Relaxed surfaces of Er5GeS4 (I4/m)

Miller indices refer to the conventional cell with roughly a = 8.8 Å, c = 5.5 Å. A slab's termination, or an adsorbate's site, needn't be the most stable one. Unless it was free, the lattice is the bulk crystal's, which may come from another functional.

A (310) slab with O added as an adsorbate (15 Er, 3 Ge, 1 O and 12 S atoms), relaxed in RPBE with the first 20 atoms held:
31
Lattice="5.5939 0 0 2.7969 14.0059 0 0 0 20.915" pbc="T T F"
Ge 5.594 5.616 6.073
S 2.796 13.974 6.243
S 2.797 2.756 6.306
S 5.593 11.204 6.31
S 2.797 8.483 6.434
Er 2.797 -0.001 6.526
Er 5.593 2.826 6.541
Er 2.797 5.63 6.518
Er 5.594 8.384 6.602
Er 2.797 11.214 6.671
Er 5.593 5.61 9.118
Er 0 0 9.208
Ge 2.797 0 9.208
Er 2.797 2.803 9.181
S 5.593 2.824 9.158
S 2.796 5.599 9.179
S 5.595 8.407 9.236
Er 5.594 11.203 9.234
Er 2.797 8.396 9.297
S 2.797 11.181 9.257
S 5.272 5.709 11.766
S 3.129 2.645 11.886
Er 5.521 8.424 11.913
Er 2.801 11.165 11.884
Er 5.672 13.977 11.887
S 5.596 11.245 12.104
S 0.091 0.027 12.16
Er 5.906 3.021 12.221
Er 2.472 5.457 12.267
Ge 2.709 8.39 12.343
O 1.354 4.197 13.507

A (310) slab with O added as an adsorbate (15 Er, 3 Ge, 1 O and 12 S atoms), relaxed in RPBE with the first 20 atoms held:
31
Lattice="5.5939 0 0 2.7969 14.0059 0 0 0 20.915" pbc="T T F"
Ge 5.594 5.616 6.073
S 2.796 13.974 6.243
S 2.797 2.756 6.306
S 5.593 11.204 6.31
S 2.797 8.483 6.434
Er 2.797 -0.001 6.526
Er 5.593 2.826 6.541
Er 2.797 5.63 6.518
Er 5.594 8.384 6.602
Er 2.797 11.214 6.671
Er 5.593 5.61 9.118
Er 0 0 9.208
Ge 2.797 0 9.208
Er 2.797 2.803 9.181
S 5.593 2.824 9.158
S 2.796 5.599 9.179
S 5.595 8.407 9.236
Er 5.594 11.203 9.234
Er 2.797 8.396 9.297
S 2.797 11.181 9.257
Er 5.561 2.763 11.737
Er 2.788 0.022 11.886
S 5.469 5.444 11.913
Er 2.703 5.751 11.923
Er 2.781 11.348 11.852
Er 5.91 8.285 11.999
S 2.765 2.858 12.077
S 5.611 11.261 12.101
S 5.586 0.071 12.201
Ge 3.132 8.609 12.359
O 1.872 7.305 13.157

A (310) slab with OH added as an adsorbate (15 Er, 3 Ge, 1 H, 1 O and 12 S atoms), relaxed in RPBE with the first 20 atoms held:
32
Lattice="5.5939 0 0 2.7969 14.0059 0 0 0 20.915" pbc="T T F"
Ge 5.594 5.616 6.073
S 2.796 13.974 6.243
S 2.797 2.756 6.306
S 5.593 11.204 6.31
S 2.797 8.483 6.434
Er 2.797 -0.001 6.526
Er 5.593 2.826 6.541
Er 2.797 5.63 6.518
Er 5.594 8.384 6.602
Er 2.797 11.214 6.671
Er 5.593 5.61 9.118
Er 0 0 9.208
Ge 2.797 0 9.208
Er 2.797 2.803 9.181
S 5.593 2.824 9.158
S 2.796 5.599 9.179
S 5.595 8.407 9.236
Er 5.594 11.203 9.234
Er 2.797 8.396 9.297
S 2.797 11.181 9.257
Er 2.798 5.635 11.813
S 5.594 5.564 11.932
Er 5.594 8.402 11.903
Er 2.797 11.166 11.87
Er 5.591 13.988 11.883
S 2.797 2.807 12.009
S 5.594 11.244 12.108
S 2.795 13.994 12.11
Er 5.594 2.813 12.283
Ge 2.798 8.387 12.349
O 5.593 2.857 14.278
H 5.577 2.896 15.238

A (310) slab with OH added as an adsorbate (15 Er, 3 Ge, 1 H, 1 O and 12 S atoms), relaxed in RPBE with the first 20 atoms held:
32
Lattice="5.5939 0 0 2.7969 14.0059 0 0 0 20.915" pbc="T T F"
Ge 5.594 5.616 6.073
S 2.796 13.974 6.243
S 2.797 2.756 6.306
S 5.593 11.204 6.31
S 2.797 8.483 6.434
Er 2.797 -0.001 6.526
Er 5.593 2.826 6.541
Er 2.797 5.63 6.518
Er 5.594 8.384 6.602
Er 2.797 11.214 6.671
Er 5.593 5.61 9.118
Er 0 0 9.208
Ge 2.797 0 9.208
Er 2.797 2.803 9.181
S 5.593 2.824 9.158
S 2.796 5.599 9.179
S 5.595 8.407 9.236
Er 5.594 11.203 9.234
Er 2.797 8.396 9.297
S 2.797 11.181 9.257
S 5.306 5.682 11.802
S 3.118 2.672 11.935
Er 5.864 2.939 11.944
Er 5.521 8.42 11.899
Er 2.804 11.162 11.874
Er 5.67 13.978 11.882
Er 2.553 5.497 12.017
S 5.6 11.243 12.109
S 0.092 0.05 12.162
Ge 2.71 8.364 12.345
O 1.38 4.16 13.568
H 6.358 4.723 14.068

A (310) slab (15 Er, 3 Ge and 12 S atoms), relaxed in RPBE with the first 20 atoms held:
30
Lattice="5.5939 0 0 2.7969 14.0059 0 0 0 20.915" pbc="T T F"
Ge 5.594 5.616 6.073
S 2.796 13.974 6.243
S 2.797 2.756 6.306
S 5.593 11.204 6.31
S 2.797 8.483 6.434
Er 2.797 -0.001 6.526
Er 5.593 2.826 6.541
Er 2.797 5.63 6.518
Er 5.594 8.384 6.602
Er 2.797 11.214 6.671
Er 5.593 5.61 9.118
Er 0 0 9.208
Ge 2.797 0 9.208
Er 2.797 2.803 9.181
S 5.593 2.824 9.158
S 2.796 5.599 9.179
S 5.595 8.407 9.236
Er 5.594 11.203 9.234
Er 2.797 8.396 9.297
S 2.797 11.181 9.257
Er 5.595 2.79 11.744
Er 2.795 5.625 11.815
Er 2.798 0.003 11.888
Er 5.597 8.376 11.903
Er 2.796 11.181 11.872
S 5.592 5.523 11.987
S 2.798 2.809 12.114
S 5.593 11.248 12.115
S 5.595 0.032 12.18
Ge 2.799 8.393 12.35

A (001) slab with O added as an adsorbate (15 Er, 3 Ge, 1 O and 12 S atoms), relaxed in RPBE with the first 20 atoms held:
31
Lattice="8.8581 0 0 0 8.8581 0 0 0 20.8739" pbc="T T F"
Ge 4.429 4.429 6.123
S 6.21 0.863 6.287
S 0.863 2.649 6.287
S 7.995 6.21 6.287
S 2.649 7.995 6.287
Er 0 0 6.513
Er 3.552 1.796 6.565
Er 7.062 3.552 6.565
Er 1.796 5.306 6.565
Er 5.306 7.062 6.565
Ge 0 0 9.187
Er 6.182 0.905 9.187
S 3.54 1.76 9.187
Er 0.905 2.676 9.187
S 7.098 3.54 9.187
Er 4.429 4.429 9.187
S 1.76 5.318 9.187
Er 7.953 6.182 9.187
S 5.318 7.098 9.187
Er 2.676 7.953 9.187
Er 3.514 1.776 11.802
Er 1.855 5.38 11.818
Er 5.32 6.958 11.824
S 5.947 0.697 11.856
S 1.065 2.828 11.854
S 8.008 6.202 12.083
S 2.618 8.018 12.08
Er 8.724 0.209 12.158
Er 7.202 3.179 12.298
Ge 4.471 4.357 12.262
O 7.979 1.657 13.459

A (001) slab with O added as an adsorbate (15 Er, 3 Ge, 1 O and 12 S atoms), relaxed in RPBE with the first 20 atoms held:
31
Lattice="8.8581 0 0 0 8.8581 0 0 0 20.8739" pbc="T T F"
Ge 4.429 4.429 6.123
S 6.21 0.863 6.287
S 0.863 2.649 6.287
S 7.995 6.21 6.287
S 2.649 7.995 6.287
Er 0 0 6.513
Er 3.552 1.796 6.565
Er 7.062 3.552 6.565
Er 1.796 5.306 6.565
Er 5.306 7.062 6.565
Ge 0 0 9.187
Er 6.182 0.905 9.187
S 3.54 1.76 9.187
Er 0.905 2.676 9.187
S 7.098 3.54 9.187
Er 4.429 4.429 9.187
S 1.76 5.318 9.187
Er 7.953 6.182 9.187
S 5.318 7.098 9.187
Er 2.676 7.953 9.187
Er 7.161 3.55 11.784
Er 5.374 7.209 11.791
Er 3.513 1.989 11.933
Er 1.906 5.177 11.912
Er 8.857 8.809 11.853
S 0.764 2.545 12.001
S 6.211 0.927 12.096
S 8.085 6.19 12.073
S 2.702 8.055 12.058
Ge 4.672 4.594 12.214
O 3.109 3.79 13.096

A (001) slab (15 Er, 3 Ge and 12 S atoms), relaxed in RPBE with the first 20 atoms held:
30
Lattice="8.8581 0 0 0 8.8581 0 0 0 20.8739" pbc="T T F"
Ge 4.429 4.429 6.123
S 6.21 0.863 6.287
S 0.863 2.649 6.287
S 7.995 6.21 6.287
S 2.649 7.995 6.287
Er 0 0 6.513
Er 3.552 1.796 6.565
Er 7.062 3.552 6.565
Er 1.796 5.306 6.565
Er 5.306 7.062 6.565
Ge 0 0 9.187
Er 6.182 0.905 9.187
S 3.54 1.76 9.187
Er 0.905 2.676 9.187
S 7.098 3.54 9.187
Er 4.429 4.429 9.187
S 1.76 5.318 9.187
Er 7.953 6.182 9.187
S 5.318 7.098 9.187
Er 2.676 7.953 9.187
Er 3.552 1.791 11.804
Er 7.061 3.553 11.805
Er 1.793 5.302 11.805
Er 5.3 7.059 11.806
Er 8.856 -0.001 11.858
S 6.208 0.86 12.087
S 0.861 2.647 12.087
S 7.992 6.209 12.086
S 2.645 7.993 12.09
Ge 4.427 4.426 12.232

A (001) slab with OH added as an adsorbate (15 Er, 3 Ge, 1 H, 1 O and 12 S atoms), relaxed in RPBE with the first 20 atoms held:
32
Lattice="8.8581 0 0 0 8.8581 0 0 0 20.8739" pbc="T T F"
Ge 4.429 4.429 6.123
S 6.21 0.863 6.287
S 0.863 2.649 6.287
S 7.995 6.21 6.287
S 2.649 7.995 6.287
Er 0 0 6.513
Er 3.552 1.796 6.565
Er 7.062 3.552 6.565
Er 1.796 5.306 6.565
Er 5.306 7.062 6.565
Ge 0 0 9.187
Er 6.182 0.905 9.187
S 3.54 1.76 9.187
Er 0.905 2.676 9.187
S 7.098 3.54 9.187
Er 4.429 4.429 9.187
S 1.76 5.318 9.187
Er 7.953 6.182 9.187
S 5.318 7.098 9.187
Er 2.676 7.953 9.187
Er 3.539 1.798 11.808
Er 7.06 3.539 11.808
Er 1.798 5.319 11.808
Er 5.319 7.06 11.808
S 6.158 0.871 12.029
S 0.871 2.7 12.029
S 7.987 6.158 12.029
S 2.7 7.987 12.029
Er 0 0 12.205
Ge 4.429 4.429 12.228
O -0.001 0 14.224
H 8.855 8.855 15.187

A (001) slab with OH added as an adsorbate (15 Er, 3 Ge, 1 H, 1 O and 12 S atoms), relaxed in RPBE with the first 20 atoms held:
32
Lattice="8.8581 0 0 0 8.8581 0 0 0 20.8739" pbc="T T F"
Ge 4.429 4.429 6.123
S 6.21 0.863 6.287
S 0.863 2.649 6.287
S 7.995 6.21 6.287
S 2.649 7.995 6.287
Er 0 0 6.513
Er 3.552 1.796 6.565
Er 7.062 3.552 6.565
Er 1.796 5.306 6.565
Er 5.306 7.062 6.565
Ge 0 0 9.187
Er 6.182 0.905 9.187
S 3.54 1.76 9.187
Er 0.905 2.676 9.187
S 7.098 3.54 9.187
Er 4.429 4.429 9.187
S 1.76 5.318 9.187
Er 7.953 6.182 9.187
S 5.318 7.098 9.187
Er 2.676 7.953 9.187
Er 6.978 3.566 11.808
Er 1.772 5.334 11.789
Er 5.365 7.016 11.807
S 0.719 2.861 11.903
S 2.779 7.831 11.887
Er 0.204 0.099 12.016
Er 3.346 1.709 12.038
S 6.215 0.855 12.076
S 8.022 6.259 12.095
Ge 4.367 4.39 12.269
O 1.82 0.893 13.616
H 1.465 1.622 14.152
